Relaxed point defects in HfTi2N2 (Immm)

Each is one defect in a periodic cell, named by the atoms that it adds and removes. Nearby atoms may have rearranged, and its site needn't be the most stable one. Unless it was free, the lattice is the bulk crystal's, which may come from another functional.

Cu in place of one Hf atom (CuHf14N30Ti30), relaxed in r2SCAN:
75
Lattice="0 0 -9.6088 -7.7938 -6.1604 4.8044 -7.7938 6.1604 -4.8044" pbc="T T T"
Ti -9.345 4.118 -12.624
Ti -6.236 4.118 -12.624
Ti -7.791 6.157 -11.49
N -7.791 4.11 -11.23
Hf -12.531 0.016 -9.608
Hf -3.05 0.015 -9.608
Hf -9.34 4.104 -9.608
Hf -6.241 4.104 -9.608
N -14.019 -0.019 -8.004
N -10.923 -0.009 -8.022
N -7.79 -0.013 -8.027
N -4.658 -0.009 -8.022
N -1.563 -0.019 -8.003
N -7.791 4.11 -7.986
Ti -10.915 -2.06 -7.799
Ti -7.791 -2.068 -7.803
Ti -4.667 -2.06 -7.799
Ti -10.903 2.041 -7.788
Ti -7.791 2.043 -7.798
Ti -4.679 2.041 -7.788
Ti -7.791 6.157 -7.725
Ti -12.442 -0.011 -6.588
Ti -9.349 -0.022 -6.623
Ti -6.231 -0.022 -6.623
Ti -3.139 -0.011 -6.587
Ti -9.345 4.118 -6.591
Ti -6.236 4.118 -6.591
N -12.482 -2.068 -6.397
N -9.351 -2.071 -6.39
N -6.23 -2.071 -6.39
N -3.1 -2.068 -6.397
N -12.455 2.044 -6.379
N -9.343 2.037 -6.394
N -6.239 2.037 -6.394
N -3.126 2.044 -6.379
Cu -7.787 -5.136 -4.803
Hf -10.912 -2.085 -4.803
Hf -7.791 -2.076 -4.803
Hf -4.669 -2.086 -4.803
Hf -10.891 2.05 -4.803
Hf -7.791 1.984 -4.803
Hf -4.69 2.05 -4.803
N -12.482 -2.068 -3.21
N -9.351 -2.071 -3.216
N -6.23 -2.071 -3.216
N -3.1 -2.068 -3.21
N -12.455 2.044 -3.227
N -9.343 2.037 -3.213
N -6.239 2.037 -3.213
N -3.126 2.044 -3.227
Ti -9.371 -4.123 -2.966
Ti -6.21 -4.123 -2.966
Ti -12.442 -0.011 -3.019
Ti -9.349 -0.022 -2.984
Ti -6.231 -0.022 -2.984
Ti -3.139 -0.011 -3.019
Ti -10.914 -2.06 -1.808
Ti -7.791 -2.068 -1.803
Ti -4.667 -2.06 -1.807
Ti -10.903 2.041 -1.819
Ti -7.791 2.043 -1.809
Ti -4.679 2.041 -1.818
N -7.79 -4.129 -1.593
N -14.019 -0.019 -1.603
N -10.923 -0.009 -1.584
N -7.79 -0.013 -1.58
N -4.658 -0.009 -1.585
N -1.563 -0.019 -1.603
Hf -9.351 -4.118 0.001
Hf -6.23 -4.118 0.001
Hf -9.361 -0.013 0.001
Hf -6.22 -0.013 0.001
N -7.79 -4.129 1.595
Ti -9.371 -4.123 2.969
Ti -6.21 -4.123 2.968

Cu in place of one Ti atom (CuHf15N30Ti29), relaxed in r2SCAN:
75
Lattice="0 0 -9.6088 -7.7938 -6.1604 4.8044 -7.7938 6.1604 -4.8044" pbc="T T T"
Ti -9.309 4.151 -12.585
Ti -6.272 4.151 -12.585
N -7.791 4.094 -11.196
Hf -9.336 4.047 -9.613
Hf -6.245 4.046 -9.613
N -13.943 0.002 -8.098
N -1.638 0.002 -8.097
N -10.908 0.002 -8.031
N -7.79 0.002 -8.024
N -4.673 0.002 -8.031
N -7.791 4.1 -8.009
Ti -10.914 -2.044 -7.792
Ti -7.791 -2.039 -7.785
Ti -4.667 -2.044 -7.792
Ti -10.914 2.048 -7.792
Ti -7.791 2.043 -7.785
Ti -4.667 2.048 -7.792
Ti -12.484 0.002 -6.651
Ti -3.096 0.002 -6.651
Ti -9.351 0.002 -6.614
Ti -6.23 0.002 -6.614
Ti -9.357 4.109 -6.63
Ti -6.224 4.109 -6.631
N -9.356 -2.052 -6.392
N -6.225 -2.052 -6.392
N -12.487 -2.039 -6.394
N -3.094 -2.039 -6.394
N -12.487 2.042 -6.394
N -3.094 2.042 -6.394
N -9.356 2.056 -6.392
N -6.225 2.056 -6.392
Cu -15.582 0.002 -5.753
Hf -7.791 -6.158 -4.758
Hf -10.913 -2.093 -4.814
Hf -7.79 -2.075 -4.81
Hf -4.668 -2.093 -4.814
Hf -10.913 2.097 -4.814
Hf -7.79 2.078 -4.81
Hf -4.668 2.097 -4.814
N -12.466 -2.056 -3.23
N -9.346 -2.071 -3.233
N -6.235 -2.071 -3.233
N -3.115 -2.056 -3.23
N -12.466 2.06 -3.23
N -9.346 2.074 -3.233
N -6.235 2.075 -3.233
N -3.115 2.06 -3.23
Ti -9.309 -4.147 -2.976
Ti -6.272 -4.147 -2.976
Ti -12.466 0.002 -3.016
Ti -9.351 0.002 -3.024
Ti -6.23 0.002 -3.024
Ti -3.115 0.002 -3.015
Ti -10.893 -2.058 -1.837
Ti -4.688 -2.059 -1.837
Ti -7.791 -2.02 -1.834
Ti -7.791 2.024 -1.834
Ti -10.893 2.062 -1.837
Ti -4.688 2.062 -1.837
N -7.791 -4.091 -1.587
N -14.025 0.002 -1.59
N -10.892 0.002 -1.623
N -7.79 0.002 -1.605
N -4.689 0.002 -1.623
N -1.556 0.002 -1.59
Hf -9.336 -4.043 -0.005
Hf -6.245 -4.042 -0.005
Hf -12.435 0.002 -0.047
Hf -9.346 0.002 -0.01
Hf -6.235 0.002 -0.01
Hf -3.147 0.002 -0.047
N -7.791 -4.097 1.6
Ti -7.791 -6.159 1.811
Ti -9.357 -4.106 2.978
Ti -6.224 -4.106 2.978

Cu in place of one N atom (CuHf15N29Ti30), relaxed in r2SCAN:
75
Lattice="0 0 -9.6088 -7.7938 -6.1604 4.8044 -7.7938 6.1604 -4.8044" pbc="T T T"
Ti -6.235 3.951 -12.553
Ti -9.35 4.11 -12.605
N -7.809 4.092 -11.182
Hf -9.338 0 -9.608
Hf -6.235 0 -9.602
Hf -3.132 0 -9.608
Hf -9.372 4.032 -9.607
Hf -6.235 4.076 -9.616
N -10.874 0 -8.015
N -7.79 0 -8.022
N -4.68 0 -8.022
N -1.596 0 -8.015
N -7.792 4.1 -8.028
Cu -14.029 0 -7.928
Ti -10.914 -2.051 -7.8
Ti -7.786 -2.05 -7.808
Ti -4.684 -2.05 -7.808
Ti -7.786 2.05 -7.808
Ti -4.684 2.05 -7.808
Ti -10.914 2.051 -7.8
Ti -9.323 0 -6.586
Ti -6.235 0 -6.611
Ti -3.147 0 -6.586
Ti -9.353 4.104 -6.63
Ti -6.235 4.109 -6.615
Ti -12.243 0 -6.472
Ti -0.227 0 -6.472
N -12.455 -2.068 -6.378
N -9.337 -2.06 -6.391
N -6.235 -2.054 -6.392
N -3.133 -2.06 -6.391
N -12.455 2.068 -6.378
N -9.337 2.06 -6.391
N -6.235 2.054 -6.392
N -3.133 2.06 -6.391
Hf -10.892 -2.129 -4.803
Hf -7.793 -2.034 -4.81
Hf -4.677 -2.034 -4.81
Hf -7.793 2.034 -4.81
Hf -4.677 2.034 -4.81
Hf -10.892 2.129 -4.803
N -12.472 -2.06 -3.224
N -9.346 -2.049 -3.224
N -6.235 -1.991 -3.22
N -3.124 -2.049 -3.224
N -9.346 2.049 -3.224
N -6.235 1.991 -3.22
N -3.124 2.049 -3.224
N -12.472 2.06 -3.224
Ti -9.35 -4.11 -2.996
Ti -12.466 0 -3.04
Ti -9.346 0 -3.019
Ti -6.235 0 -2.985
Ti -3.124 0 -3.019
Ti -0.004 0 -3.04
Ti -6.235 -3.951 -2.944
Ti -10.911 -2.056 -1.826
Ti -7.814 -2.034 -1.802
Ti -4.656 -2.034 -1.802
Ti -7.814 2.034 -1.802
Ti -4.656 2.034 -1.802
Ti -10.911 2.056 -1.826
N -7.809 -4.092 -1.574
N -14.029 0 -1.62
N -10.876 0 -1.629
N -7.793 0 -1.588
N -4.677 0 -1.588
N -1.594 0 -1.629
Hf -12.38 0 -0.101
Hf -0.09 0 -0.101
Hf -6.235 -4.076 -0.007
Hf -9.372 -4.032 0.002
N -7.792 -4.1 1.581
Ti -9.353 -4.104 2.979
Ti -6.235 -4.109 2.994
